Relaxed structures: Fd-3m Ge(110) on I-42d ZnSnP2(110)

2 cells of Ge(110) on 1 of ZnSnP2(110), with [1-12] along [1-11]; the film is strained by −0.3% and −0.5% in the plane and +0.4% along its normal. The learned potential PET-MAD placed the film on the substrate, for up to three pairs of terminations. DFT then relaxed up to 6 Å on each side of the interface, with the rest of the substrate held and the rest of the film rigid, and the same atoms of each slab alone.

The interface (Ge44H4P24Sn12Zn12), relaxed in r2SCAN+rVV10:
96
Lattice="6.9057 0 0 -2.3148 6.5062 0 0 0 60.48" pbc="T T F"
P 1.235 3.892 7.534
P 5.887 0.788 7.598
Zn -0.829 3.083 8.192
Sn 1.399 6.217 8.158
Zn 2.241 3.29 9.63
P 4.525 3.985 9.685
Sn -2.284 6.495 9.745
P 2.356 0.92 9.855
P 1.199 4.122 11.644
P 5.72 0.732 11.844
Sn 5.744 3.244 11.761
Zn 1.151 6.502 11.77
Zn 0 0 13.744
P 2.25 0.742 13.657
Sn 2.296 3.253 13.744
P 4.646 4.138 13.831
P 5.803 0.884 15.647
Sn 3.453 0 15.734
Zn -1.157 3.253 15.734
P 1.093 3.995 15.822
P 4.546 3.995 17.638
Sn 0 0 17.725
Zn 2.296 3.253 17.725
P 2.351 0.884 17.812
P 1.193 4.138 19.629
Zn 3.453 0 19.716
Sn -1.157 3.253 19.716
P 5.703 0.742 19.803
P 2.25 0.742 21.62
Zn 0 0 21.707
Sn 2.296 3.253 21.707
P 4.646 4.138 21.794
P 5.803 0.884 23.61
Sn 3.453 0 23.697
Zn -1.157 3.253 23.697
P 1.093 3.995 23.784
P 4.54 3.996 25.607
Sn 0.003 0.004 25.681
Zn 2.292 3.247 25.679
P 2.354 0.884 25.787
P 1.193 4.151 27.567
Zn 3.436 0.013 27.716
Sn -1.146 3.243 27.674
P 5.696 0.735 27.751
P 2.254 0.755 29.633
Zn -0.002 0.089 29.668
Sn 2.203 3.266 29.691
P 4.573 4.204 29.72
Ge 5.627 0.896 31.558
Ge 3.289 0.2 31.664
Ge 5.541 3.334 31.7
Ge 0.902 4.262 31.742
Ge 2.054 0.981 33.647
Ge 6.644 0.202 33.658
Ge 2.068 3.422 33.709
Ge 4.36 4.264 33.655
Ge 3.214 0.187 35.658
Ge 5.52 0.989 35.674
Ge 5.508 3.431 35.66
Ge 0.902 4.252 35.686
Ge 6.667 0.182 37.671
Ge 2.066 0.991 37.671
Ge 2.056 3.436 37.671
Ge 4.362 4.245 37.671
Ge 3.214 0.182 39.679
Ge 5.519 0.991 39.679
Ge 5.509 3.436 39.679
Ge 0.909 4.245 39.679
Ge 6.667 0.182 41.688
Ge 2.066 0.991 41.687
Ge 2.056 3.436 41.688
Ge 4.362 4.245 41.687
Ge 3.214 0.182 43.696
Ge 5.519 0.991 43.695
Ge 5.509 3.436 43.696
Ge 0.909 4.245 43.695
Ge 6.667 0.182 45.704
Ge 2.066 0.991 45.704
Ge 2.056 3.436 45.704
Ge 4.362 4.245 45.704
Ge 3.212 0.183 47.711
Ge 5.519 0.99 47.71
Ge 5.507 3.436 47.711
Ge 0.909 4.243 47.71
Ge 6.667 0.182 49.718
Ge 2.066 0.991 49.719
Ge 2.056 3.435 49.718
Ge 4.361 4.244 49.719
Ge 3.226 0.17 51.698
Ge 5.504 0.999 51.698
Ge 5.521 3.423 51.698
Ge 0.894 4.252 51.698
H 6.249 0.475 52.94
H 2.478 0.692 52.938
H 1.639 3.728 52.94
H 4.774 3.946 52.938

The strained slab of Fd-3m Ge(110) alone (Ge44H4), relaxed in r2SCAN+rVV10:
48
Lattice="6.9057 0 0 -2.3148 6.5062 0 0 0 35.84" pbc="T T F"
Ge 2.98 0.341 7.12
Ge 5.276 3.594 7.121
Ge 5.126 1.263 7.911
Ge 0.516 4.517 7.911
Ge 2.079 0.982 9.398
Ge 4.375 4.235 9.398
Ge 6.654 0.19 9.454
Ge 2.044 3.443 9.454
Ge 3.184 0.204 11.452
Ge 5.499 1.007 11.48
Ge 5.479 3.457 11.452
Ge 0.888 4.26 11.48
Ge 6.655 0.194 13.48
Ge 2.054 1.003 13.479
Ge 2.044 3.447 13.48
Ge 4.349 4.256 13.479
Ge 3.202 0.194 15.488
Ge 5.507 1.003 15.488
Ge 5.497 3.447 15.488
Ge 0.897 4.256 15.488
Ge 6.655 0.194 17.497
Ge 2.054 1.003 17.496
Ge 2.044 3.447 17.497
Ge 4.349 4.256 17.496
Ge 3.202 0.194 19.505
Ge 5.507 1.003 19.504
Ge 5.497 3.447 19.505
Ge 0.897 4.256 19.504
Ge 6.655 0.194 21.513
Ge 2.054 1.003 21.513
Ge 2.044 3.447 21.513
Ge 4.349 4.256 21.513
Ge 3.2 0.195 23.52
Ge 5.507 1.002 23.519
Ge 5.495 3.448 23.52
Ge 0.897 4.255 23.519
Ge 6.654 0.194 25.527
Ge 2.054 1.003 25.528
Ge 2.044 3.447 25.527
Ge 4.349 4.256 25.528
Ge 3.214 0.182 27.507
Ge 5.492 1.011 27.507
Ge 5.509 3.435 27.507
Ge 0.882 4.264 27.507
H 6.237 0.487 28.748
H 2.466 0.704 28.747
H 1.627 3.74 28.748
H 4.762 3.957 28.747
